Relaxed structures from a DFT study of an adlayer of atomic H on Co/Si-terminated CoSi(100)

They can include metastable forms and reference structures, such as a clean host or a free molecule. Learned potentials proposed many of the starting structures, and made any amorphous part.

A slab (Co48H6Si48), relaxed in rev-vdW-DF2 with the first 48 atoms held:
102
Lattice="12.4992 0 0 -3.1248 9.3744 0 0 0 22.5" pbc="T T F"
Co 0 2.219 6
Co 6.25 2.219 6
Co 3.125 5.344 6
Co 9.374 5.344 6
Co 0 8.469 6
Co 6.25 8.469 6
Si 0.983 0 6.055
Si 7.232 0 6.055
Si 4.107 3.125 6.055
Si 10.357 3.125 6.055
Si 0.983 6.25 6.055
Si 7.232 6.25 6.055
Si 4.687 0.58 6.874
Si 10.937 0.58 6.874
Co 2.468 1.562 6.929
Co 8.718 1.562 6.929
Si 1.562 3.704 6.874
Si 7.812 3.704 6.874
Co -0.657 4.687 6.929
Co 5.593 4.687 6.929
Si -1.562 6.829 6.874
Si 4.687 6.829 6.874
Co 2.468 7.812 6.929
Co 8.718 7.812 6.929
Co 4.687 2.468 8.21
Co 10.937 2.468 8.21
Co 1.562 5.593 8.21
Co 7.812 5.593 8.21
Co -1.562 8.718 8.21
Co 4.687 8.718 8.21
Si 0.58 1.562 8.264
Si 6.829 1.562 8.264
Si 3.704 4.687 8.264
Si 9.954 4.687 8.264
Si 0.58 7.812 8.264
Si 6.829 7.812 8.264
Co 5.344 0 9.139
Co 11.594 0 9.139
Si 3.125 0.983 9.084
Si 9.374 0.983 9.084
Co 2.219 3.125 9.139
Co 8.469 3.125 9.139
Si 0 4.107 9.084
Si 6.25 4.107 9.084
Co -0.906 6.25 9.139
Co 5.344 6.25 9.139
Si 3.125 7.232 9.084
Si 9.374 7.232 9.084
Co 0.012 2.22 10.418
Co 6.261 2.218 10.413
Co 9.385 5.343 10.428
Co 3.142 5.356 10.426
Co 0.004 8.457 10.429
Co 6.268 8.465 10.412
Si 7.24 0 10.482
Si 4.108 3.13 10.482
Si 10.358 3.135 10.48
Si 0.992 6.244 10.508
Si 7.235 6.242 10.491
Si -2.144 9.371 10.493
Si 4.696 0.563 11.287
Si 10.938 0.57 11.297
Co 2.48 1.532 11.328
Co 8.728 1.545 11.316
Si 1.576 3.693 11.319
Si 7.813 3.68 11.319
Co -0.627 4.668 11.314
Co 5.605 4.67 11.325
Si -1.569 6.818 11.316
Si 4.706 6.824 11.308
Co 8.726 7.794 11.323
Co 2.478 7.813 11.37
Co 4.723 2.446 12.572
Co 10.964 2.499 12.57
Co 1.639 5.621 12.649
Co 7.829 5.58 12.614
Co -1.538 8.748 12.631
Co 4.758 8.759 12.59
Si 6.83 1.547 12.814
Si 0.567 1.555 12.803
Si 3.746 4.61 12.837
Si 9.964 4.663 12.83
Si 0.575 7.785 12.813
Si 6.858 7.756 12.833
Co -0.934 6.188 13.42
Si 3.207 0.921 13.504
Si 9.483 0.939 13.505
Co 2.21 3.035 13.475
Co 8.452 3.038 13.503
Si 0.106 4.066 13.485
Si 6.32 4.054 13.533
Co 5.313 6.175 13.475
Si 3.249 7.186 13.502
Si 9.442 7.199 13.509
Co 2.212 9.312 13.543
Co 8.427 9.314 13.46
H 10.731 0.337 14.729
H 2.527 1.906 14.682
H 8.745 1.917 14.685
H 4.463 6.54 14.742
H 2.539 8.262 14.688
H 5.22 0.684 14.818

A slab (Co48H9Si48), relaxed in rev-vdW-DF2 with the first 48 atoms held:
105
Lattice="12.4992 0 0 -3.1248 9.3744 0 0 0 22.5" pbc="T T F"
Co 0 2.219 6
Co 6.25 2.219 6
Co 3.125 5.344 6
Co 9.374 5.344 6
Co 0 8.469 6
Co 6.25 8.469 6
Si 0.983 0 6.055
Si 7.232 0 6.055
Si 4.107 3.125 6.055
Si 10.357 3.125 6.055
Si 0.983 6.25 6.055
Si 7.232 6.25 6.055
Si 4.687 0.58 6.874
Si 10.937 0.58 6.874
Co 2.468 1.562 6.929
Co 8.718 1.562 6.929
Si 1.562 3.704 6.874
Si 7.812 3.704 6.874
Co -0.657 4.687 6.929
Co 5.593 4.687 6.929
Si -1.562 6.829 6.874
Si 4.687 6.829 6.874
Co 2.468 7.812 6.929
Co 8.718 7.812 6.929
Co 4.687 2.468 8.21
Co 10.937 2.468 8.21
Co 1.562 5.593 8.21
Co 7.812 5.593 8.21
Co -1.562 8.718 8.21
Co 4.687 8.718 8.21
Si 0.58 1.562 8.264
Si 6.829 1.562 8.264
Si 3.704 4.687 8.264
Si 9.954 4.687 8.264
Si 0.58 7.812 8.264
Si 6.829 7.812 8.264
Co 5.344 0 9.139
Co 11.594 0 9.139
Si 3.125 0.983 9.084
Si 9.374 0.983 9.084
Co 2.219 3.125 9.139
Co 8.469 3.125 9.139
Si 0 4.107 9.084
Si 6.25 4.107 9.084
Co -0.906 6.25 9.139
Co 5.344 6.25 9.139
Si 3.125 7.232 9.084
Si 9.374 7.232 9.084
Co 0.017 2.232 10.419
Co 6.257 2.217 10.419
Co 9.378 5.343 10.433
Co 3.144 5.357 10.413
Co 0.004 8.466 10.414
Co 6.263 8.463 10.416
Si 0.98 0.006 10.493
Si 7.234 0.004 10.478
Si 4.107 3.128 10.491
Si 10.363 3.127 10.496
Si 7.232 6.241 10.5
Si 0.99 6.252 10.493
Si 4.682 0.556 11.302
Si 10.952 0.572 11.296
Co 2.472 1.546 11.328
Co 8.738 1.54 11.32
Si 1.586 3.7 11.298
Si 7.808 3.678 11.323
Co 5.604 4.663 11.333
Si -1.553 6.813 11.29
Si 4.698 6.811 11.302
Co -0.647 4.688 11.371
Co 2.465 7.808 11.361
Co 8.71 7.806 11.369
Co 4.712 2.436 12.59
Co 10.987 2.459 12.603
Co 1.636 5.611 12.602
Co 7.825 5.591 12.634
Co -1.53 8.687 12.588
Co 4.724 8.741 12.571
Si 6.827 1.535 12.819
Si 9.945 4.624 12.808
Si 0.575 7.776 12.841
Si 6.815 7.776 12.826
Si 0.618 1.498 12.903
Si 3.742 4.601 12.887
Si 3.188 0.925 13.512
Si 9.46 0.915 13.494
Co 2.223 3.011 13.473
Co 8.447 3.018 13.496
Si 0.136 4.033 13.477
Si 6.321 4.048 13.536
Co -0.928 6.171 13.543
Co 5.305 6.166 13.472
Si 9.442 7.146 13.485
Si 3.241 7.16 13.484
Co 2.224 9.287 13.537
Co 8.461 9.305 13.536
H 8.726 1.892 14.68
H -0.62 5.09 14.666
H 4.502 6.552 14.749
H 2.496 8.224 14.677
H 8.749 8.226 14.672
H 5.35 0.664 14.813
H 11.617 0.705 14.799
H -0.975 6.904 14.83
H 2.285 3.336 14.934

A slab (Co48H9Si48), relaxed in rev-vdW-DF2 with the first 48 atoms held:
105
Lattice="12.4992 0 0 -3.1248 9.3744 0 0 0 22.5" pbc="T T F"
Co 0 2.219 6
Co 6.25 2.219 6
Co 3.125 5.344 6
Co 9.374 5.344 6
Co 0 8.469 6
Co 6.25 8.469 6
Si 0.983 0 6.055
Si 7.232 0 6.055
Si 4.107 3.125 6.055
Si 10.357 3.125 6.055
Si 0.983 6.25 6.055
Si 7.232 6.25 6.055
Si 4.687 0.58 6.874
Si 10.937 0.58 6.874
Co 2.468 1.562 6.929
Co 8.718 1.562 6.929
Si 1.562 3.704 6.874
Si 7.812 3.704 6.874
Co -0.657 4.687 6.929
Co 5.593 4.687 6.929
Si -1.562 6.829 6.874
Si 4.687 6.829 6.874
Co 2.468 7.812 6.929
Co 8.718 7.812 6.929
Co 4.687 2.468 8.21
Co 10.937 2.468 8.21
Co 1.562 5.593 8.21
Co 7.812 5.593 8.21
Co -1.562 8.718 8.21
Co 4.687 8.718 8.21
Si 0.58 1.562 8.264
Si 6.829 1.562 8.264
Si 3.704 4.687 8.264
Si 9.954 4.687 8.264
Si 0.58 7.812 8.264
Si 6.829 7.812 8.264
Co 5.344 0 9.139
Co 11.594 0 9.139
Si 3.125 0.983 9.084
Si 9.374 0.983 9.084
Co 2.219 3.125 9.139
Co 8.469 3.125 9.139
Si 0 4.107 9.084
Si 6.25 4.107 9.084
Co -0.906 6.25 9.139
Co 5.344 6.25 9.139
Si 3.125 7.232 9.084
Si 9.374 7.232 9.084
Co 0.009 2.209 10.418
Co 6.261 2.221 10.419
Co 9.385 5.336 10.412
Co 3.135 5.352 10.421
Co 0.007 8.471 10.429
Co 6.267 8.481 10.425
Si 7.239 0.008 10.491
Si 4.11 3.131 10.487
Si 10.359 3.123 10.49
Si 0.984 6.254 10.488
Si 7.233 6.261 10.486
Si -2.139 9.367 10.499
Si 4.698 0.572 11.291
Si 10.948 0.561 11.305
Si 1.568 3.693 11.291
Si 7.819 3.695 11.282
Co -0.639 4.657 11.327
Si -1.56 6.803 11.315
Si 4.703 6.825 11.293
Co 8.74 7.777 11.316
Co 2.467 1.563 11.367
Co 8.719 1.566 11.369
Co 5.584 4.692 11.355
Co 2.464 7.817 11.367
Co 4.723 2.458 12.591
Co 10.975 2.486 12.604
Co 1.595 5.585 12.592
Co 7.838 5.574 12.573
Co -1.531 8.722 12.626
Co 4.725 8.704 12.589
Si 0.576 1.534 12.826
Si 6.834 1.503 12.834
Si 3.704 4.638 12.825
Si 9.947 4.665 12.818
Si 0.568 7.754 12.814
Si 6.863 7.761 12.894
Co 8.446 9.307 13.416
Si 3.203 0.904 13.485
Si 9.472 0.918 13.488
Co 2.211 3.058 13.542
Co 8.436 3.066 13.529
Si 0.084 4.04 13.501
Si 6.316 4.032 13.467
Co -0.926 6.144 13.485
Co 5.331 6.184 13.533
Si 3.205 7.152 13.479
Si 9.459 7.171 13.489
Co 2.201 9.304 13.543
H 2.495 1.977 14.675
H 8.657 2.026 14.67
H -0.635 5.019 14.681
H 5.601 5.101 14.665
H 2.48 8.21 14.669
H 5.308 0.68 14.82
H 2.184 3.813 14.816
H 8.429 3.794 14.819
H 5.443 6.976 14.782

A slab (Co48H9Si48), relaxed in rev-vdW-DF2 with the first 48 atoms held:
105
Lattice="12.4992 0 0 -3.1248 9.3744 0 0 0 22.5" pbc="T T F"
Co 0 2.219 6
Co 6.25 2.219 6
Co 3.125 5.344 6
Co 9.374 5.344 6
Co 0 8.469 6
Co 6.25 8.469 6
Si 0.983 0 6.055
Si 7.232 0 6.055
Si 4.107 3.125 6.055
Si 10.357 3.125 6.055
Si 0.983 6.25 6.055
Si 7.232 6.25 6.055
Si 4.687 0.58 6.874
Si 10.937 0.58 6.874
Co 2.468 1.562 6.929
Co 8.718 1.562 6.929
Si 1.562 3.704 6.874
Si 7.812 3.704 6.874
Co -0.657 4.687 6.929
Co 5.593 4.687 6.929
Si -1.562 6.829 6.874
Si 4.687 6.829 6.874
Co 2.468 7.812 6.929
Co 8.718 7.812 6.929
Co 4.687 2.468 8.21
Co 10.937 2.468 8.21
Co 1.562 5.593 8.21
Co 7.812 5.593 8.21
Co -1.562 8.718 8.21
Co 4.687 8.718 8.21
Si 0.58 1.562 8.264
Si 6.829 1.562 8.264
Si 3.704 4.687 8.264
Si 9.954 4.687 8.264
Si 0.58 7.812 8.264
Si 6.829 7.812 8.264
Co 5.344 0 9.139
Co 11.594 0 9.139
Si 3.125 0.983 9.084
Si 9.374 0.983 9.084
Co 2.219 3.125 9.139
Co 8.469 3.125 9.139
Si 0 4.107 9.084
Si 6.25 4.107 9.084
Co -0.906 6.25 9.139
Co 5.344 6.25 9.139
Si 3.125 7.232 9.084
Si 9.374 7.232 9.084
Co 0.009 2.225 10.43
Co 6.266 2.229 10.422
Co 3.135 5.349 10.418
Co 9.387 5.335 10.415
Co 0.007 8.473 10.418
Co 6.261 8.468 10.415
Si 0.982 0.006 10.492
Si 7.233 0.009 10.488
Si 4.113 3.123 10.502
Si 10.362 3.115 10.504
Si 0.982 6.257 10.486
Si 7.236 6.25 10.476
Si 4.692 0.573 11.311
Si 10.94 0.558 11.326
Co 8.736 1.54 11.331
Co 2.486 1.551 11.332
Si 1.574 3.694 11.295
Si 7.825 3.687 11.301
Si -1.556 6.813 11.292
Si 4.699 6.808 11.287
Co 8.733 7.787 11.319
Co -0.662 4.68 11.374
Co 5.586 4.68 11.373
Co 2.464 7.812 11.355
Co 4.753 2.461 12.629
Co 10.966 2.469 12.642
Co 1.595 5.604 12.582
Co 7.85 5.613 12.571
Co -1.532 8.702 12.591
Co 4.719 8.684 12.577
Si 3.689 4.629 12.848
Si 9.946 4.646 12.838
Si 0.574 7.783 12.831
Si 6.827 7.785 12.817
Si 0.599 1.5 12.857
Si 6.88 1.474 12.872
Si 3.199 0.938 13.515
Si 9.455 0.927 13.535
Co 2.211 3.014 13.481
Co 8.427 3.04 13.471
Si 0.118 4.033 13.487
Si 6.367 4.039 13.489
Co -0.919 6.181 13.54
Co 5.337 6.17 13.537
Si 3.203 7.136 13.47
Si 9.454 7.159 13.496
Co 2.224 9.285 13.536
Co 8.449 9.268 13.493
H -0.605 5.11 14.672
H 5.628 5.094 14.675
H 8.739 8.137 14.681
H 2.485 8.21 14.67
H 5.4 0.661 14.813
H 7.645 3.428 14.757
H -0.992 6.919 14.822
H 5.322 6.935 14.807
H 2.231 3.332 14.947

A slab (Co48H12Si48), relaxed in rev-vdW-DF2 with the first 48 atoms held:
108
Lattice="12.4992 0 0 -3.1248 9.3744 0 0 0 22.5" pbc="T T F"
Co 0 2.219 6
Co 6.25 2.219 6
Co 3.125 5.344 6
Co 9.374 5.344 6
Co 0 8.469 6
Co 6.25 8.469 6
Si 0.983 0 6.055
Si 7.232 0 6.055
Si 4.107 3.125 6.055
Si 10.357 3.125 6.055
Si 0.983 6.25 6.055
Si 7.232 6.25 6.055
Si 4.687 0.58 6.874
Si 10.937 0.58 6.874
Co 2.468 1.562 6.929
Co 8.718 1.562 6.929
Si 1.562 3.704 6.874
Si 7.812 3.704 6.874
Co -0.657 4.687 6.929
Co 5.593 4.687 6.929
Si -1.562 6.829 6.874
Si 4.687 6.829 6.874
Co 2.468 7.812 6.929
Co 8.718 7.812 6.929
Co 4.687 2.468 8.21
Co 10.937 2.468 8.21
Co 1.562 5.593 8.21
Co 7.812 5.593 8.21
Co -1.562 8.718 8.21
Co 4.687 8.718 8.21
Si 0.58 1.562 8.264
Si 6.829 1.562 8.264
Si 3.704 4.687 8.264
Si 9.954 4.687 8.264
Si 0.58 7.812 8.264
Si 6.829 7.812 8.264
Co 5.344 0 9.139
Co 11.594 0 9.139
Si 3.125 0.983 9.084
Si 9.374 0.983 9.084
Co 2.219 3.125 9.139
Co 8.469 3.125 9.139
Si 0 4.107 9.084
Si 6.25 4.107 9.084
Co -0.906 6.25 9.139
Co 5.344 6.25 9.139
Si 3.125 7.232 9.084
Si 9.374 7.232 9.084
Co 0.011 2.221 10.42
Co 6.26 2.221 10.42
Co 3.136 5.346 10.42
Co 9.385 5.346 10.42
Co 0.011 8.47 10.42
Co 6.26 8.47 10.42
Si 0.986 0.005 10.49
Si 7.236 0.005 10.489
Si 4.111 3.13 10.489
Si 10.361 3.13 10.489
Si 0.986 6.255 10.489
Si 7.236 6.255 10.489
Si 4.697 0.567 11.29
Si 10.946 0.567 11.29
Si 1.572 3.692 11.29
Si 7.821 3.692 11.29
Si -1.553 6.817 11.29
Si 4.697 6.817 11.29
Co 2.466 1.561 11.364
Co 8.716 1.562 11.364
Co -0.659 4.687 11.363
Co 5.591 4.686 11.364
Co 2.466 7.811 11.364
Co 8.716 7.811 11.364
Co 4.717 2.449 12.591
Co 10.967 2.449 12.591
Co 1.593 5.573 12.591
Co 7.842 5.573 12.591
Co -1.532 8.698 12.591
Co 4.718 8.698 12.591
Si 0.578 1.506 12.841
Si 6.828 1.507 12.84
Si 3.703 4.631 12.84
Si 9.953 4.631 12.839
Si 0.578 7.756 12.84
Si 6.828 7.756 12.841
Si 3.201 0.892 13.478
Si 9.45 0.892 13.477
Co 2.208 3.045 13.538
Co 8.458 3.045 13.538
Si 0.075 4.017 13.477
Si 6.325 4.017 13.478
Co -0.916 6.17 13.538
Co 5.334 6.169 13.538
Si 3.2 7.142 13.478
Si 9.45 7.141 13.478
Co 2.209 9.294 13.538
Co 8.458 9.294 13.538
H 2.446 1.956 14.668
H 8.695 1.957 14.668
H -0.679 5.081 14.668
H 5.571 5.081 14.668
H 2.445 8.206 14.668
H 8.694 8.205 14.667
H 5.447 0.695 14.797
H 11.693 0.693 14.798
H 2.316 3.818 14.798
H 8.57 3.82 14.797
H -0.801 6.946 14.796
H 5.444 6.944 14.798

A slab (Co48H12Si48), relaxed in rev-vdW-DF2 with the first 48 atoms held:
108
Lattice="12.4992 0 0 -3.1248 9.3744 0 0 0 22.5" pbc="T T F"
Co 0 2.219 6
Co 6.25 2.219 6
Co 3.125 5.344 6
Co 9.374 5.344 6
Co 0 8.469 6
Co 6.25 8.469 6
Si 0.983 0 6.055
Si 7.232 0 6.055
Si 4.107 3.125 6.055
Si 10.357 3.125 6.055
Si 0.983 6.25 6.055
Si 7.232 6.25 6.055
Si 4.687 0.58 6.874
Si 10.937 0.58 6.874
Co 2.468 1.562 6.929
Co 8.718 1.562 6.929
Si 1.562 3.704 6.874
Si 7.812 3.704 6.874
Co -0.657 4.687 6.929
Co 5.593 4.687 6.929
Si -1.562 6.829 6.874
Si 4.687 6.829 6.874
Co 2.468 7.812 6.929
Co 8.718 7.812 6.929
Co 4.687 2.468 8.21
Co 10.937 2.468 8.21
Co 1.562 5.593 8.21
Co 7.812 5.593 8.21
Co -1.562 8.718 8.21
Co 4.687 8.718 8.21
Si 0.58 1.562 8.264
Si 6.829 1.562 8.264
Si 3.704 4.687 8.264
Si 9.954 4.687 8.264
Si 0.58 7.812 8.264
Si 6.829 7.812 8.264
Co 5.344 0 9.139
Co 11.594 0 9.139
Si 3.125 0.983 9.084
Si 9.374 0.983 9.084
Co 2.219 3.125 9.139
Co 8.469 3.125 9.139
Si 0 4.107 9.084
Si 6.25 4.107 9.084
Co -0.906 6.25 9.139
Co 5.344 6.25 9.139
Si 3.125 7.232 9.084
Si 9.374 7.232 9.084
Co 0.011 2.221 10.42
Co 6.261 2.221 10.42
Co 3.136 5.345 10.42
Co 9.385 5.346 10.42
Co 0.011 8.47 10.42
Co 6.26 8.47 10.42
Si 0.986 0.005 10.49
Si 7.235 0.005 10.489
Si 4.111 3.13 10.489
Si 10.36 3.13 10.49
Si 0.986 6.255 10.489
Si 7.236 6.255 10.49
Si 4.696 0.568 11.29
Si 10.946 0.567 11.29
Si 1.571 3.692 11.29
Si 7.821 3.692 11.29
Si -1.553 6.817 11.29
Si 4.696 6.817 11.29
Co 2.466 1.562 11.364
Co 8.715 1.561 11.364
Co -0.659 4.686 11.364
Co 5.591 4.686 11.364
Co 2.466 7.811 11.364
Co 8.715 7.811 11.364
Co 4.717 2.449 12.591
Co 10.967 2.449 12.591
Co 1.592 5.573 12.591
Co 7.842 5.573 12.591
Co -1.532 8.698 12.591
Co 4.717 8.698 12.591
Si 0.579 1.508 12.839
Si 6.828 1.507 12.839
Si 3.703 4.633 12.839
Si 9.953 4.632 12.84
Si 0.578 7.757 12.839
Si 6.828 7.757 12.839
Si 3.2 0.893 13.479
Si 9.45 0.892 13.479
Co 2.209 3.047 13.537
Co 8.458 3.046 13.537
Si 0.075 4.018 13.479
Si 6.325 4.018 13.479
Co -0.917 6.171 13.537
Co 5.333 6.171 13.537
Si 3.2 7.143 13.479
Si 9.449 7.143 13.479
Co 2.208 9.296 13.537
Co 8.458 9.296 13.537
H 2.447 1.958 14.668
H 8.696 1.957 14.668
H -0.679 5.082 14.667
H 5.571 5.082 14.667
H 2.446 8.207 14.668
H 8.696 8.207 14.667
H 5.452 0.701 14.793
H 11.7 0.699 14.795
H 2.326 3.825 14.794
H 8.573 3.823 14.795
H -0.803 6.95 14.793
H 5.447 6.95 14.794

A slab (Co48H12Si48), relaxed in rev-vdW-DF2 with the first 48 atoms held:
108
Lattice="12.4992 0 0 -3.1248 9.3744 0 0 0 22.5" pbc="T T F"
Co 0 2.219 6
Co 6.25 2.219 6
Co 3.125 5.344 6
Co 9.374 5.344 6
Co 0 8.469 6
Co 6.25 8.469 6
Si 0.983 0 6.055
Si 7.232 0 6.055
Si 4.107 3.125 6.055
Si 10.357 3.125 6.055
Si 0.983 6.25 6.055
Si 7.232 6.25 6.055
Si 4.687 0.58 6.874
Si 10.937 0.58 6.874
Co 2.468 1.562 6.929
Co 8.718 1.562 6.929
Si 1.562 3.704 6.874
Si 7.812 3.704 6.874
Co -0.657 4.687 6.929
Co 5.593 4.687 6.929
Si -1.562 6.829 6.874
Si 4.687 6.829 6.874
Co 2.468 7.812 6.929
Co 8.718 7.812 6.929
Co 4.687 2.468 8.21
Co 10.937 2.468 8.21
Co 1.562 5.593 8.21
Co 7.812 5.593 8.21
Co -1.562 8.718 8.21
Co 4.687 8.718 8.21
Si 0.58 1.562 8.264
Si 6.829 1.562 8.264
Si 3.704 4.687 8.264
Si 9.954 4.687 8.264
Si 0.58 7.812 8.264
Si 6.829 7.812 8.264
Co 5.344 0 9.139
Co 11.594 0 9.139
Si 3.125 0.983 9.084
Si 9.374 0.983 9.084
Co 2.219 3.125 9.139
Co 8.469 3.125 9.139
Si 0 4.107 9.084
Si 6.25 4.107 9.084
Co -0.906 6.25 9.139
Co 5.344 6.25 9.139
Si 3.125 7.232 9.084
Si 9.374 7.232 9.084
Co 0.011 2.221 10.42
Co 6.26 2.221 10.42
Co 3.136 5.345 10.421
Co 9.385 5.345 10.42
Co 0.011 8.471 10.421
Co 6.261 8.47 10.421
Si 0.986 0.005 10.49
Si 7.236 0.005 10.489
Si 4.11 3.13 10.489
Si 10.36 3.13 10.489
Si 0.986 6.255 10.49
Si 7.236 6.255 10.49
Si 4.697 0.568 11.29
Si 10.947 0.568 11.29
Si 1.572 3.692 11.29
Si 7.822 3.692 11.29
Si -1.553 6.817 11.29
Si 4.697 6.817 11.29
Co 2.465 1.562 11.364
Co 8.715 1.561 11.364
Co -0.659 4.687 11.363
Co 5.591 4.687 11.363
Co 2.466 7.811 11.363
Co 8.716 7.811 11.363
Co 4.717 2.449 12.591
Co 10.967 2.449 12.591
Co 1.592 5.574 12.591
Co 7.841 5.574 12.591
Co -1.532 8.698 12.591
Co 4.717 8.698 12.591
Si 0.578 1.506 12.84
Si 6.828 1.506 12.84
Si 3.703 4.632 12.84
Si 9.952 4.632 12.84
Si 0.578 7.757 12.841
Si 6.827 7.757 12.842
Si 3.2 0.892 13.477
Si 9.45 0.893 13.478
Co 2.209 3.045 13.538
Co 8.458 3.045 13.538
Si 0.075 4.017 13.477
Si 6.324 4.016 13.477
Co -0.918 6.17 13.539
Co 5.332 6.17 13.539
Si 3.199 7.142 13.478
Si 9.449 7.142 13.478
Co 2.209 9.295 13.538
Co 8.458 9.295 13.538
H 2.447 1.955 14.667
H 8.695 1.955 14.667
H -0.679 5.082 14.668
H 5.57 5.081 14.667
H 2.45 8.207 14.668
H 8.699 8.207 14.668
H 5.446 0.701 14.794
H 11.696 0.7 14.796
H 2.316 3.82 14.798
H 8.566 3.821 14.797
H -0.814 6.944 14.799
H 5.433 6.944 14.8

A slab (Co48H15Si48), relaxed in rev-vdW-DF2 with the first 48 atoms held:
111
Lattice="12.4992 0 0 -3.1248 9.3744 0 0 0 22.5" pbc="T T F"
Co 0 2.219 6
Co 6.25 2.219 6
Co 3.125 5.344 6
Co 9.374 5.344 6
Co 0 8.469 6
Co 6.25 8.469 6
Si 0.983 0 6.055
Si 7.232 0 6.055
Si 4.107 3.125 6.055
Si 10.357 3.125 6.055
Si 0.983 6.25 6.055
Si 7.232 6.25 6.055
Si 4.687 0.58 6.874
Si 10.937 0.58 6.874
Co 2.468 1.562 6.929
Co 8.718 1.562 6.929
Si 1.562 3.704 6.874
Si 7.812 3.704 6.874
Co -0.657 4.687 6.929
Co 5.593 4.687 6.929
Si -1.562 6.829 6.874
Si 4.687 6.829 6.874
Co 2.468 7.812 6.929
Co 8.718 7.812 6.929
Co 4.687 2.468 8.21
Co 10.937 2.468 8.21
Co 1.562 5.593 8.21
Co 7.812 5.593 8.21
Co -1.562 8.718 8.21
Co 4.687 8.718 8.21
Si 0.58 1.562 8.264
Si 6.829 1.562 8.264
Si 3.704 4.687 8.264
Si 9.954 4.687 8.264
Si 0.58 7.812 8.264
Si 6.829 7.812 8.264
Co 5.344 0 9.139
Co 11.594 0 9.139
Si 3.125 0.983 9.084
Si 9.374 0.983 9.084
Co 2.219 3.125 9.139
Co 8.469 3.125 9.139
Si 0 4.107 9.084
Si 6.25 4.107 9.084
Co -0.906 6.25 9.139
Co 5.344 6.25 9.139
Si 3.125 7.232 9.084
Si 9.374 7.232 9.084
Co -0.001 2.218 10.431
Co 6.253 2.209 10.419
Co 3.124 5.342 10.431
Co 9.378 5.334 10.419
Co 0.003 8.459 10.419
Co 6.249 8.467 10.431
Si 0.984 0.003 10.464
Si 7.241 0.008 10.502
Si 4.109 3.127 10.464
Si 10.366 3.133 10.502
Si 0.991 6.258 10.502
Si 7.234 6.253 10.464
Si 4.693 0.567 11.278
Si 10.933 0.563 11.307
Co 2.475 1.552 11.325
Si 1.559 3.688 11.307
Si 7.818 3.692 11.278
Co 5.6 4.676 11.325
Si -1.556 6.817 11.278
Si 4.684 6.813 11.307
Co 8.725 7.801 11.325
Co 8.743 1.563 11.386
Co -0.631 4.688 11.386
Co 2.494 7.812 11.386
Co 4.68 2.467 12.573
Co 7.805 5.592 12.573
Co -1.569 8.717 12.573
Co 11.018 2.463 12.668
Co 1.643 5.588 12.668
Co 4.767 8.712 12.668
Si 0.602 1.462 12.76
Si 6.795 1.553 12.78
Si 3.726 4.587 12.76
Si 9.92 4.677 12.78
Si 6.851 7.712 12.761
Si 0.545 7.802 12.78
Si 3.181 0.885 13.468
Si 9.443 0.956 13.549
Co 2.164 2.993 13.531
Co 8.423 3.093 13.503
Si 6.306 4.01 13.468
Si 0.068 4.081 13.55
Co 5.288 6.117 13.532
Co -0.952 6.218 13.503
Si 9.43 7.135 13.467
Si 3.193 7.206 13.55
Co 8.413 9.242 13.531
Co 2.174 9.343 13.503
H 11.38 2.936 14.137
H 2.005 6.062 14.137
H 5.13 9.186 14.137
H 10.652 0.335 14.717
H 5.423 0.82 14.713
H 2.592 1.955 14.681
H 8.689 2.012 14.673
H 1.276 3.459 14.717
H 8.554 3.945 14.712
H -0.686 5.138 14.673
H 5.717 5.079 14.682
H 4.4 6.583 14.717
H -0.827 7.07 14.713
H 8.843 8.205 14.682
H 2.44 8.263 14.672
